Relaxed structures: Fm-3m MgS(100) on Ia-3 Dy2O3(110)

12 cells of MgS(100) on 2 of Dy2O3(110), with [010] along [001]; the film is strained by +2.0% and −3.8% in the plane and +0.9% along its normal. The learned potential PET-MAD placed the film on the substrate, for up to three pairs of terminations. DFT then relaxed up to 6 Å on each side of the interface, with the rest of the substrate held and the rest of the film rigid, and the same atoms of each slab alone.

The interface (80 Dy, 84 Mg, 120 O and 84 S atoms), relaxed in r2SCAN+rVV10:
368
Lattice="6.1025 8.6302 0 -12.205 8.6302 0 0 0 50.4" pbc="T T F"
O 0.855 4.252 7.455
O -8.381 10.965 7.517
O 0.773 10.965 7.517
O -2.197 12.883 7.455
Dy -7.895 8.844 7.642
Dy 1.259 8.844 7.642
O -2.51 5.915 7.673
O -6.71 6.97 7.713
O 2.444 6.97 7.713
O -5.561 14.545 7.673
Dy 1.538 2.22 7.822
Dy -1.514 10.85 7.822
Dy -4.55 6.518 7.851
Dy 4.603 6.518 7.851
O -0.663 1.954 8.025
Dy -1.242 4.162 8
O -3.714 10.584 8.025
Dy -4.293 12.792 8
O -9.94 8.647 8.064
O -0.786 8.647 8.064
Dy -7.433 5.336 9.167
Dy 1.72 5.336 9.167
O -5.121 5.219 9.444
O -3.91 7.819 9.404
O 5.244 7.819 9.404
O -8.172 13.849 9.444
Dy -1.712 7.254 9.48
O -6.963 9.442 9.466
O 2.191 9.442 9.466
Dy -4.764 15.884 9.48
Dy -7.804 11.621 9.556
Dy 1.349 11.621 9.556
O 2.08 3.1 9.741
O -2.562 3.377 9.701
O -0.466 5.39 9.702
O -0.971 11.73 9.741
O -5.613 12.008 9.701
O -3.517 14.021 9.702
Dy -1.689 1.255 9.806
Dy -4.74 9.885 9.806
O -9.888 8.53 11.117
O -0.734 8.53 11.117
O -7.102 6.427 11.192
O 2.052 6.427 11.192
Dy -4.781 6.618 11.236
Dy 4.372 6.618 11.236
O -0.462 2.306 11.381
O -3.514 10.936 11.381
Dy -1.512 4.323 11.456
O -2.577 6.33 11.52
Dy -7.633 8.63 11.468
Dy 1.521 8.63 11.468
Dy -4.564 12.954 11.456
O -5.628 14.96 11.52
Dy -10.474 10.652 11.684
Dy -1.32 10.652 11.684
O -8.157 10.84 11.684
O 0.997 10.84 11.684
O -5.364 8.703 11.779
O 3.79 8.703 11.779
Dy -10.483 7.412 13.081
Dy -1.329 7.412 13.081
O -2.576 3.229 13.157
O -0.475 5.247 13.245
O -5.106 5.572 13.167
O -5.628 11.86 13.157
O -3.526 13.878 13.245
O -8.157 14.202 13.167
Dy -1.329 1.357 13.322
Dy -7.431 5.672 13.322
Dy 1.722 5.672 13.322
Dy -4.38 9.987 13.322
O 2.054 3.459 13.398
O -0.997 12.089 13.398
O -8.301 7.831 13.476
O 0.852 7.831 13.476
O -11.353 9.435 13.487
O -2.199 9.435 13.487
Dy -4.774 3.375 13.563
Dy -7.825 12.006 13.563
Dy -1.722 4.454 14.949
O -5.25 8.624 14.871
O 3.904 8.624 14.871
Dy -4.774 13.084 14.949
O -2.324 6.708 14.959
O -5.375 15.338 14.959
O -8.427 10.47 15.102
O 0.727 10.47 15.102
Dy 1.526 2.158 15.19
Dy -4.577 6.473 15.19
Dy 4.577 6.473 15.19
Dy -1.526 10.788 15.19
O -0.727 2.476 15.279
O -3.779 11.106 15.279
O -6.83 6.237 15.422
O 2.324 6.237 15.422
Dy -7.431 8.491 15.431
Dy 1.722 8.491 15.431
O -3.904 4.321 15.51
O -6.955 12.951 15.51
Dy -1.329 0.94 16.818
Dy -4.38 9.57 16.818
O 2.199 3.51 16.894
O -0.852 5.114 16.904
O -0.852 12.14 16.894
O -3.904 13.744 16.904
O -11.208 9.486 16.982
O -2.054 9.486 16.982
Dy -1.722 7.273 17.059
O -8.679 7.698 17.135
O 0.475 7.698 17.135
Dy -7.825 11.588 17.059
Dy 1.329 11.588 17.059
Dy -4.774 15.904 17.059
O -4.048 7.374 17.213
O 5.106 7.374 17.213
O -6.577 9.716 17.224
O 2.576 9.716 17.224
Dy -7.825 5.533 17.3
Dy 1.329 5.533 17.3
O -3.779 4.233 18.608
O -6.83 12.863 18.608
O -0.997 2.112 18.696
Dy 1.329 2.297 18.686
O -4.048 10.743 18.696
Dy -1.722 10.927 18.686
O -6.577 6.612 18.839
O 2.576 6.612 18.839
Dy -1.526 4.315 18.927
Dy -7.628 8.63 18.927
Dy 1.526 8.63 18.927
Dy -4.577 12.945 18.927
O -8.679 10.648 19.016
O 0.475 10.648 19.016
O 0.727 4.397 19.247
Dy -4.38 6.334 19.168
O -2.054 6.518 19.159
O -2.324 13.028 19.247
Dy -7.431 14.964 19.168
O -5.106 15.148 19.159
Dy -4.38 3.131 20.53
O 0.457 7.51 20.591
O 2.58 9.576 20.648
Dy -7.405 11.713 20.593
O -8.686 7.569 20.677
O -11.231 9.897 20.662
O -2.04 9.881 20.663
Dy -1.363 1.379 20.786
Dy -7.44 5.66 20.813
Dy 1.753 5.667 20.757
O -4.05 7.793 20.814
O -6.585 9.547 20.806
Dy -4.36 9.991 20.802
O -5.298 5.145 20.909
O 5.107 7.763 20.894
O -5.204 12.153 20.906
O -2.196 3.565 20.991
Dy -10.904 7.716 21.012
Dy -1.752 7.675 21.006
O -8.268 13.725 20.968
O 0.879 4.347 22.317
Dy 1.345 8.748 22.328
O 0.702 10.98 22.327
O -8.558 10.977 22.422
Dy -7.876 8.726 22.485
O -2.101 12.89 22.471
O -2.41 6.179 22.588
O -5.315 14.804 22.573
Dy 1.433 2.205 22.678
Dy -4.667 6.518 22.684
O 2.415 6.801 22.664
Dy -1.485 10.725 22.718
Dy -7.597 15.059 22.723
O -0.767 2.023 22.849
O -6.955 6.769 22.845
O -3.718 10.556 22.925
Dy -4.41 12.765 22.898
Dy -1.298 4.283 23.016
O -0.845 8.606 22.991
O -10.042 8.656 23.078
O -5.984 11.688 23.821
O -5.234 4.959 24.02
O 2.454 9.546 23.955
Dy 1.735 5.383 24.184
O 5.361 7.896 24.199
O -3.943 7.971 24.174
Dy 1.474 11.564 24.324
Dy -1.292 13.686 24.304
O -0.327 5.822 24.373
Dy -1.821 7.365 24.388
Dy -8.009 11.482 24.448
Dy -4.8 15.854 24.416
Dy -5.003 9.832 24.598
Dy 4.404 9.812 24.562
O -8.108 13.682 24.57
O 1.698 3.236 24.72
O -7.149 9.377 24.697
O -2.42 3.355 24.819
O -0.697 11.421 24.806
O -3.669 13.951 24.757
Mg -7.613 13.723 26.508
Mg 1.074 3.514 26.632
Mg -7.304 9.294 26.742
Mg -4.08 13.73 26.707
Mg -2.461 3.465 26.828
Mg -0.363 10.975 26.756
S -1.721 8.828 26.942
S -5.612 11.685 26.922
S 2.392 6.056 27.042
S -8.742 7.34 27.019
S -0.571 1.628 27.106
S 1.925 9.665 27.051
S -6.022 15.468 27.112
S -4.699 4.586 27.176
S -1.047 5.42 27.246
S -5.125 8.229 27.238
S -9.057 10.966 27.215
Mg 0.436 7.529 27.384
Mg 3.923 8.119 27.422
S -2.066 12.568 27.353
Mg -6.609 6.092 27.545
Mg -3.231 6.637 27.474
Mg -10.616 8.978 27.501
Mg -3.548 10.453 27.559
Mg 1.98 9.707 29.733
Mg -5.717 11.781 29.74
Mg -0.566 1.76 29.841
S -2.593 3.15 29.794
S 0.973 3.831 29.797
Mg -4.667 4.47 29.79
Mg -1.064 5.264 29.785
Mg 2.443 5.929 29.792
S 0.472 7.492 29.849
S 4.002 8.174 29.837
S -0.108 11.019 29.826
Mg -9.121 11.136 29.801
S -7.669 13.263 29.77
S -4.13 13.919 29.847
Mg -6.14 15.318 29.827
S -6.644 6.05 29.935
S -3.112 6.773 29.903
Mg -8.731 7.437 29.851
Mg -5.166 8.238 29.874
S -10.754 8.893 29.893
Mg -1.568 8.901 29.912
S -7.196 9.599 29.86
S -3.622 10.349 29.925
Mg -2.086 12.541 29.891
S -0.568 1.71 32.46
Mg -2.602 3.148 32.46
Mg 0.958 3.867 32.46
S -4.636 4.587 32.46
S -1.077 5.306 32.46
Mg -6.67 6.025 32.46
S 2.483 6.025 32.46
Mg -3.111 6.744 32.46
S -8.705 7.463 32.46
Mg 0.449 7.463 32.46
S -5.145 8.182 32.46
Mg 4.009 8.182 32.46
Mg -10.739 8.902 32.46
S -1.585 8.902 32.46
Mg -7.179 9.621 32.46
S 1.975 9.621 32.46
Mg -3.619 10.34 32.46
S -9.213 11.059 32.46
Mg -0.06 11.059 32.46
S -5.653 11.778 32.46
S -2.094 12.498 32.46
Mg -7.688 13.217 32.46
Mg -4.128 13.936 32.46
S -6.162 15.374 32.46
Mg -0.568 1.71 35.072
S -2.602 3.148 35.072
S 0.958 3.867 35.072
Mg -4.636 4.587 35.072
Mg -1.077 5.306 35.072
S -6.67 6.025 35.072
Mg 2.483 6.025 35.072
S -3.111 6.744 35.072
Mg -8.705 7.463 35.072
S 0.449 7.463 35.072
Mg -5.145 8.182 35.072
S 4.009 8.182 35.072
S -10.739 8.902 35.072
Mg -1.585 8.902 35.072
S -7.179 9.621 35.072
Mg 1.975 9.621 35.072
S -3.619 10.34 35.072
Mg -9.213 11.059 35.072
S -0.06 11.059 35.072
Mg -5.653 11.778 35.072
Mg -2.094 12.498 35.072
S -7.688 13.217 35.072
S -4.128 13.936 35.072
Mg -6.162 15.374 35.072
S -0.568 1.71 37.685
Mg -2.602 3.148 37.685
Mg 0.958 3.867 37.685
S -4.636 4.587 37.685
S -1.077 5.306 37.685
Mg -6.67 6.025 37.685
S 2.483 6.025 37.685
Mg -3.111 6.744 37.685
S -8.705 7.463 37.685
Mg 0.449 7.463 37.685
S -5.145 8.182 37.685
Mg 4.009 8.182 37.685
Mg -10.739 8.902 37.685
S -1.585 8.902 37.685
Mg -7.179 9.621 37.685
S 1.975 9.621 37.685
Mg -3.619 10.34 37.685
S -9.213 11.059 37.685
Mg -0.06 11.059 37.685
S -5.653 11.778 37.685
S -2.094 12.498 37.685
Mg -7.688 13.217 37.685
Mg -4.128 13.936 37.685
S -6.162 15.374 37.685
Mg -0.567 1.711 40.348
S -2.603 3.145 40.265
S 0.956 3.864 40.265
Mg -4.635 4.588 40.348
Mg -1.076 5.307 40.348
S -6.672 6.021 40.265
Mg 2.484 6.026 40.348
S -3.112 6.74 40.265
Mg -8.704 7.465 40.348
S 0.448 7.46 40.265
Mg -5.144 8.184 40.348
S 4.008 8.179 40.265
S -10.74 8.898 40.265
Mg -1.584 8.903 40.348
S -7.18 9.617 40.265
Mg 1.976 9.622 40.348
S -3.62 10.336 40.265
Mg -9.212 11.06 40.348
S -0.061 11.056 40.265
Mg -5.652 11.78 40.348
Mg -2.093 12.499 40.348
S -7.689 13.213 40.265
S -4.129 13.932 40.265
Mg -6.161 15.376 40.348
Mg -2.603 3.148 42.782
Mg 0.957 3.867 42.782
Mg -6.671 6.025 42.782
Mg -3.111 6.744 42.782
Mg 0.449 7.463 42.782
Mg 4.008 8.182 42.782
Mg -10.739 8.901 42.782
Mg -7.18 9.621 42.782
Mg -3.62 10.34 42.782
Mg -0.06 11.059 42.782
Mg -7.688 13.216 42.782
Mg -4.128 13.936 42.782
S -0.569 1.706 42.975
S -4.637 4.583 42.975
S -1.077 5.302 42.975
S 2.483 6.021 42.975
S -8.705 7.46 42.975
S -5.146 8.179 42.975
S -1.586 8.898 42.975
S 1.974 9.617 42.975
S -9.214 11.056 42.975
S -5.654 11.775 42.975
S -2.094 12.494 42.975
S -6.163 15.371 42.975

The strained slab of Fm-3m MgS(100) alone (84 Mg and 84 S atoms), relaxed in r2SCAN+rVV10:
168
Lattice="6.1025 8.6302 0 -12.205 8.6302 0 0 0 30.24" pbc="T T F"
S -0.565 1.713 7.207
S -4.634 4.59 7.207
S -1.074 5.309 7.207
S 2.486 6.028 7.207
S -8.702 7.466 7.207
S -5.142 8.186 7.207
S -1.582 8.905 7.207
S 1.977 9.624 7.207
S -9.21 11.062 7.207
S -5.651 11.782 7.207
S -2.091 12.501 7.207
S -6.159 15.378 7.207
Mg -2.599 3.152 7.401
Mg 0.961 3.871 7.401
Mg -6.668 6.029 7.401
Mg -3.108 6.748 7.401
Mg 0.452 7.467 7.401
Mg 4.012 8.186 7.401
Mg -10.736 8.906 7.401
Mg -7.176 9.624 7.401
Mg -3.616 10.344 7.401
Mg -0.057 11.063 7.401
Mg -7.685 13.221 7.401
Mg -4.125 13.94 7.401
Mg -0.565 1.714 9.848
Mg -4.633 4.59 9.848
Mg -1.074 5.31 9.848
Mg 2.486 6.029 9.848
Mg -8.702 7.467 9.848
Mg -5.142 8.187 9.848
Mg -1.582 8.906 9.848
Mg 1.978 9.625 9.848
Mg -9.21 11.063 9.848
Mg -5.651 11.782 9.848
Mg -2.091 12.502 9.848
Mg -6.159 15.378 9.848
S -2.599 3.152 9.915
S 0.96 3.871 9.915
S -6.667 6.029 9.915
S -3.108 6.748 9.915
S 0.452 7.467 9.915
S 4.012 8.186 9.915
S -10.736 8.905 9.915
S -7.176 9.625 9.915
S -3.616 10.344 9.915
S -0.057 11.063 9.915
S -7.685 13.221 9.915
S -4.125 13.94 9.915
S -0.565 1.715 12.509
Mg -2.599 3.153 12.509
Mg 0.961 3.873 12.509
S -4.633 4.592 12.509
S -1.073 5.311 12.509
Mg -6.667 6.03 12.509
S 2.487 6.03 12.509
Mg -3.107 6.749 12.509
S -8.701 7.468 12.509
Mg 0.452 7.468 12.509
S -5.142 8.188 12.509
Mg 4.012 8.188 12.509
Mg -10.735 8.907 12.509
S -1.582 8.907 12.509
Mg -7.176 9.626 12.509
S 1.978 9.626 12.509
Mg -3.616 10.345 12.509
S -9.21 11.064 12.509
Mg -0.056 11.064 12.509
S -5.65 11.784 12.509
S -2.09 12.503 12.509
Mg -7.684 13.222 12.509
Mg -4.124 13.941 12.509
S -6.159 15.38 12.509
Mg -0.565 1.715 15.121
S -2.599 3.153 15.121
S 0.961 3.873 15.121
Mg -4.633 4.592 15.121
Mg -1.073 5.311 15.121
S -6.667 6.03 15.121
Mg 2.487 6.03 15.121
S -3.107 6.749 15.121
Mg -8.701 7.468 15.121
S 0.452 7.468 15.121
Mg -5.142 8.188 15.121
S 4.012 8.188 15.121
S -10.735 8.907 15.121
Mg -1.582 8.907 15.121
S -7.176 9.626 15.121
Mg 1.978 9.626 15.121
S -3.616 10.345 15.121
Mg -9.21 11.064 15.121
S -0.056 11.064 15.121
Mg -5.65 11.784 15.121
Mg -2.09 12.503 15.121
S -7.684 13.222 15.121
S -4.124 13.941 15.121
Mg -6.159 15.38 15.121
S -0.565 1.715 17.734
Mg -2.599 3.153 17.734
Mg 0.961 3.873 17.734
S -4.633 4.592 17.734
S -1.073 5.311 17.734
Mg -6.667 6.03 17.734
S 2.487 6.03 17.734
Mg -3.107 6.749 17.734
S -8.701 7.468 17.734
Mg 0.452 7.468 17.734
S -5.142 8.188 17.734
Mg 4.012 8.188 17.734
Mg -10.735 8.907 17.734
S -1.582 8.907 17.734
Mg -7.176 9.626 17.734
S 1.978 9.626 17.734
Mg -3.616 10.345 17.734
S -9.21 11.064 17.734
Mg -0.056 11.064 17.734
S -5.65 11.784 17.734
S -2.09 12.503 17.734
Mg -7.684 13.222 17.734
Mg -4.124 13.941 17.734
S -6.159 15.38 17.734
S -2.6 3.15 20.314
S 0.96 3.869 20.314
S -6.668 6.027 20.314
S -3.109 6.746 20.314
S 0.451 7.465 20.314
S 4.011 8.184 20.314
S -10.737 8.903 20.314
S -7.177 9.623 20.314
S -3.617 10.342 20.314
S -0.057 11.061 20.314
S -7.685 13.218 20.314
S -4.126 13.938 20.314
Mg -0.564 1.716 20.397
Mg -4.632 4.593 20.397
Mg -1.072 5.312 20.397
Mg 2.488 6.031 20.397
Mg -8.7 7.47 20.397
Mg -5.14 8.189 20.397
Mg -1.581 8.908 20.397
Mg 1.979 9.627 20.397
Mg -9.209 11.066 20.397
Mg -5.649 11.785 20.397
Mg -2.089 12.504 20.397
Mg -6.158 15.381 20.397
Mg -2.599 3.153 22.832
Mg 0.96 3.872 22.832
Mg -6.668 6.03 22.832
Mg -3.108 6.749 22.832
Mg 0.452 7.468 22.832
Mg 4.012 8.188 22.832
Mg -10.736 8.907 22.832
Mg -7.176 9.626 22.832
Mg -3.616 10.345 22.832
Mg -0.057 11.064 22.832
Mg -7.685 13.222 22.832
Mg -4.125 13.941 22.832
S -0.565 1.711 23.024
S -4.634 4.588 23.024
S -1.074 5.307 23.024
S 2.486 6.027 23.024
S -8.702 7.465 23.024
S -5.142 8.184 23.024
S -1.582 8.903 23.024
S 1.977 9.622 23.024
S -9.21 11.061 23.024
S -5.651 11.78 23.024
S -2.091 12.499 23.024
S -6.159 15.376 23.024

The interface (80 Dy, 84 Mg, 120 O and 84 S atoms), relaxed in r2SCAN+rVV10:
368
Lattice="6.1025 8.6302 0 -12.205 8.6302 0 0 0 50.4" pbc="T T F"
Dy 1.732 5.115 7.529
O -3.74 7.994 7.496
O 5.414 7.994 7.496
O -7.06 9.449 7.485
O 2.094 9.449 7.485
Dy -1.32 13.746 7.529
O -5.233 5.131 7.568
O -8.284 13.761 7.568
O -0.434 5.513 7.694
Dy -1.75 7.255 7.747
Dy -7.833 11.553 7.73
Dy 1.32 11.553 7.73
O -3.485 14.143 7.694
Dy -4.801 15.885 7.747
O 2.042 3.065 7.818
O -1.009 11.695 7.818
O -2.672 3.267 7.881
Dy -4.907 9.812 7.907
Dy 4.247 9.812 7.907
O -5.723 11.897 7.881
Dy -4.766 6.594 9.111
Dy 4.388 6.594 9.111
O -9.911 8.537 9.115
O -0.758 8.537 9.115
O -7.12 6.392 9.242
O 2.034 6.392 9.242
O -0.49 2.267 9.4
Dy -1.495 4.277 9.366
Dy -7.655 8.612 9.432
Dy 1.499 8.612 9.432
O -3.541 10.897 9.4
Dy -4.546 12.907 9.366
O -2.559 6.322 9.519
O -5.611 14.952 9.519
Dy -10.522 10.642 9.718
Dy -1.368 10.642 9.718
O -5.421 8.723 9.767
O 3.733 8.723 9.767
O -8.19 10.804 9.757
O 0.964 10.804 9.757
Dy -1.329 7.393 11.132
Dy -4.38 16.023 11.132
O -2.567 3.245 11.181
O -5.09 5.603 11.158
O -5.618 11.875 11.181
O -8.141 14.234 11.158
Dy -1.348 1.363 11.344
O -0.474 5.253 11.264
Dy -4.399 9.993 11.344
O -3.526 13.883 11.264
O 2.048 3.466 11.429
Dy -7.429 5.671 11.359
Dy 1.725 5.671 11.359
O -1.004 12.096 11.429
O -8.321 7.826 11.503
O 0.833 7.826 11.503
O -11.358 9.418 11.519
O -2.204 9.418 11.519
Dy -4.761 3.39 11.582
Dy -7.813 12.021 11.582
O -5.25 8.624 12.894
O 3.904 8.624 12.894
Dy -1.722 4.454 12.973
O -2.324 6.708 12.983
Dy -4.774 13.084 12.973
O -5.375 15.338 12.983
O -8.427 10.47 13.126
O 0.727 10.47 13.126
Dy 1.526 2.158 13.214
Dy -4.577 6.473 13.214
Dy 4.577 6.473 13.214
Dy -1.526 10.788 13.214
O -0.727 2.476 13.303
O -3.779 11.106 13.303
O -6.83 6.237 13.445
O 2.324 6.237 13.445
O -3.904 4.321 13.534
Dy -7.431 8.491 13.455
Dy 1.722 8.491 13.455
O -6.955 12.951 13.534
Dy -1.329 0.94 14.842
Dy -4.38 9.57 14.842
O 2.199 3.51 14.918
O -0.852 5.114 14.928
O -0.852 12.14 14.918
O -3.904 13.744 14.928
O -11.208 9.486 15.006
O -2.054 9.486 15.006
Dy -1.722 7.273 15.083
Dy -7.825 11.588 15.083
Dy 1.329 11.588 15.083
Dy -4.774 15.904 15.083
O -4.048 7.374 15.237
O 5.106 7.374 15.237
O -8.679 7.698 15.159
O 0.475 7.698 15.159
O -6.577 9.716 15.248
O 2.576 9.716 15.248
Dy -7.825 5.533 15.323
Dy 1.329 5.533 15.323
O -3.779 4.233 16.631
O -6.83 12.863 16.631
O -0.997 2.112 16.72
Dy 1.329 2.297 16.71
O -4.048 10.743 16.72
Dy -1.722 10.927 16.71
O -6.577 6.612 16.863
O 2.576 6.612 16.863
Dy -1.526 4.315 16.951
Dy -7.628 8.63 16.951
Dy 1.526 8.63 16.951
O -8.679 10.648 17.04
O 0.475 10.648 17.04
Dy -4.577 12.945 16.951
Dy -4.38 6.334 17.192
O -2.054 6.518 17.182
Dy -7.431 14.964 17.192
O -5.106 15.148 17.182
O 0.727 4.397 17.271
O -2.324 13.028 17.271
Dy -4.38 3.097 18.579
Dy -7.432 11.727 18.579
O -8.679 7.545 18.654
O 0.475 7.545 18.654
O -6.577 9.563 18.743
O 2.576 9.563 18.743
O -11.208 9.887 18.665
O -2.054 9.887 18.665
Dy -1.329 1.357 18.82
Dy -7.431 5.672 18.82
Dy 1.722 5.672 18.82
Dy -4.38 9.987 18.82
O -4.048 7.774 18.896
O 5.106 7.774 18.896
O -2.199 3.516 18.974
O -5.25 5.12 18.985
O -5.25 12.146 18.974
O -8.301 13.75 18.985
Dy -10.876 7.691 19.06
Dy -1.722 7.691 19.06
O 0.864 4.297 20.346
Dy 1.305 8.765 20.375
O 0.703 11.014 20.418
O -2.22 12.93 20.374
Dy -7.803 8.783 20.495
O -8.373 11.039 20.506
O -2.318 6.137 20.607
O -5.377 14.802 20.627
Dy -4.58 6.477 20.666
O -6.825 6.801 20.743
Dy -10.65 10.771 20.656
Dy -1.531 10.766 20.718
Dy -7.617 15.113 20.702
O 2.329 6.785 20.763
O -0.702 1.913 20.935
Dy -1.28 4.168 20.899
O -3.792 10.546 20.938
Dy -4.385 12.8 20.928
O -10.004 8.633 20.951
O -0.862 8.603 21.033
O 2.237 9.42 22.223
Dy 1.818 5.232 22.309
Dy -7.402 5.28 22.299
O -5.115 5.138 22.386
O -3.953 7.799 22.409
O 5.223 7.833 22.492
O -6.847 9.515 22.49
Dy 1.391 11.579 22.503
O -8.078 13.831 22.502
Dy -1.812 7.209 22.629
Dy -7.779 11.633 22.641
Dy -4.746 15.949 22.61
O 2.072 3.045 22.673
O -2.446 3.343 22.685
O -0.386 5.406 22.742
O -0.877 11.688 22.712
O -5.585 12.066 22.738
O -3.534 14.068 22.713
Dy 4.359 9.835 22.887
Dy -4.623 9.896 22.945
O -9.641 8.686 23.769
O -7.062 6.636 23.942
Dy 1.314 8.389 23.981
O 2.195 6.421 24.077
Dy -4.815 6.577 24.097
O -0.949 8.677 24.059
O -3.315 11.218 24.147
O -2.747 5.877 24.222
Dy 4.352 6.782 24.228
Dy -1.387 4.274 24.308
Dy -4.477 13.072 24.324
Dy -7.489 8.709 24.403
Dy -10.398 10.535 24.472
O 1.129 10.63 24.479
O -0.417 2.071 24.59
O 3.34 8.902 24.643
Dy -1.207 10.684 24.607
O -5.633 15.02 24.584
O -5.148 8.639 24.8
O -8.244 10.948 24.763
Mg 2.435 10.181 25.968
Mg -5.5 15.482 26.546
Mg -0.429 1.615 26.65
S 1.417 3.961 26.727
Mg -4.581 8.518 26.704
Mg -8.443 11.273 26.756
S -2.192 3.376 26.915
S -6.149 6.095 27.033
S 0.93 7.593 26.987
S -10.185 8.989 26.962
S -7.071 13.291 26.955
S -3.581 13.902 27.003
S 4.584 8.027 27.075
S -2.655 6.86 27.232
S -3.015 10.466 27.169
S 0.338 11.126 27.226
Mg 2.896 6.063 27.256
S -6.704 9.607 27.285
Mg -4.152 4.748 27.427
Mg -0.488 5.548 27.375
Mg -8.248 7.443 27.44
Mg -1.104 8.853 27.467
Mg -5.187 11.725 27.471
Mg -1.519 12.672 27.48
S -0.083 1.791 29.639
Mg 4.554 8.242 29.639
S 2.948 6.031 29.745
Mg -10.279 9.005 29.671
S -8.707 11.147 29.728
Mg -7.166 13.329 29.734
Mg -2.112 3.14 29.822
Mg 1.446 3.847 29.761
S -0.561 5.354 29.795
Mg -6.102 6.168 29.816
Mg -2.637 6.826 29.808
S -8.239 7.491 29.845
Mg 1.057 7.627 29.772
S -4.649 8.272 29.845
Mg -6.716 9.661 29.837
S 2.519 9.687 29.832
Mg -3.111 10.362 29.822
Mg 0.475 11.082 29.806
S -5.635 15.433 29.814
S -4.127 4.633 29.857
S -1.058 8.947 29.897
S -5.14 11.845 29.864
S -1.588 12.598 29.889
Mg -3.671 13.999 29.871
Mg -0.062 1.772 32.424
S -2.096 3.211 32.424
S 1.464 3.93 32.424
Mg -4.13 4.649 32.424
Mg -0.57 5.368 32.424
S -6.164 6.087 32.424
Mg 2.989 6.087 32.424
S -2.605 6.806 32.424
Mg -8.198 7.526 32.424
S 0.955 7.526 32.424
Mg -4.639 8.245 32.424
S 4.515 8.245 32.424
S -10.233 8.964 32.424
Mg -1.079 8.964 32.424
S -6.673 9.683 32.424
Mg 2.481 9.683 32.424
S -3.113 10.402 32.424
Mg -8.707 11.121 32.424
S 0.447 11.121 32.424
Mg -5.147 11.841 32.424
Mg -1.587 12.56 32.424
S -7.182 13.279 32.424
S -3.622 13.998 32.424
Mg -5.656 15.437 32.424
S -0.062 1.772 35.036
Mg -2.096 3.211 35.036
Mg 1.464 3.93 35.036
S -4.13 4.649 35.036
S -0.57 5.368 35.036
Mg -6.164 6.087 35.036
S 2.989 6.087 35.036
Mg -2.605 6.806 35.036
S -8.198 7.526 35.036
Mg 0.955 7.526 35.036
S -4.639 8.245 35.036
Mg 4.515 8.245 35.036
Mg -10.233 8.964 35.036
S -1.079 8.964 35.036
Mg -6.673 9.683 35.036
S 2.481 9.683 35.036
Mg -3.113 10.402 35.036
S -8.707 11.121 35.036
Mg 0.447 11.121 35.036
S -5.147 11.841 35.036
S -1.587 12.56 35.036
Mg -7.182 13.279 35.036
Mg -3.622 13.998 35.036
S -5.656 15.437 35.036
Mg -0.062 1.772 37.649
S -2.096 3.211 37.649
S 1.464 3.93 37.649
Mg -4.13 4.649 37.649
Mg -0.57 5.368 37.649
S -6.164 6.087 37.649
Mg 2.989 6.087 37.649
S -2.605 6.806 37.649
Mg -8.198 7.526 37.649
S 0.955 7.526 37.649
Mg -4.639 8.245 37.649
S 4.515 8.245 37.649
S -10.233 8.964 37.649
Mg -1.079 8.964 37.649
S -6.673 9.683 37.649
Mg 2.481 9.683 37.649
S -3.113 10.402 37.649
Mg -8.707 11.121 37.649
S 0.447 11.121 37.649
Mg -5.147 11.841 37.649
Mg -1.587 12.56 37.649
S -7.182 13.279 37.649
S -3.622 13.998 37.649
Mg -5.656 15.437 37.649
S -0.063 1.769 40.229
S -4.131 4.645 40.229
S -0.572 5.364 40.229
S 2.988 6.084 40.229
S -8.2 7.522 40.229
S -4.64 8.241 40.229
S -1.08 8.96 40.229
S 2.48 9.68 40.229
S -8.708 11.118 40.229
S -5.148 11.837 40.229
S -1.589 12.556 40.229
S -5.657 15.433 40.229
Mg -2.095 3.212 40.312
Mg 1.465 3.931 40.312
Mg -6.163 6.088 40.312
Mg -2.604 6.808 40.312
Mg 0.956 7.527 40.312
Mg 4.516 8.246 40.312
Mg -10.232 8.965 40.312
Mg -6.672 9.684 40.312
Mg -3.112 10.404 40.312
Mg 0.448 11.123 40.312
Mg -7.18 13.28 40.312
Mg -3.621 13.999 40.312
Mg -0.062 1.772 42.747
Mg -4.131 4.649 42.747
Mg -0.571 5.368 42.747
Mg 2.989 6.087 42.747
Mg -8.199 7.525 42.747
Mg -4.639 8.245 42.747
Mg -1.079 8.964 42.747
Mg 2.48 9.683 42.747
Mg -8.708 11.121 42.747
Mg -5.148 11.841 42.747
Mg -1.588 12.56 42.747
Mg -5.656 15.436 42.747
S -2.097 3.207 42.939
S 1.463 3.926 42.939
S -6.165 6.084 42.939
S -2.605 6.803 42.939
S 0.955 7.522 42.939
S 4.514 8.241 42.939
S -10.233 8.96 42.939
S -6.674 9.68 42.939
S -3.114 10.399 42.939
S 0.446 11.118 42.939
S -7.182 13.275 42.939
S -3.622 13.995 42.939
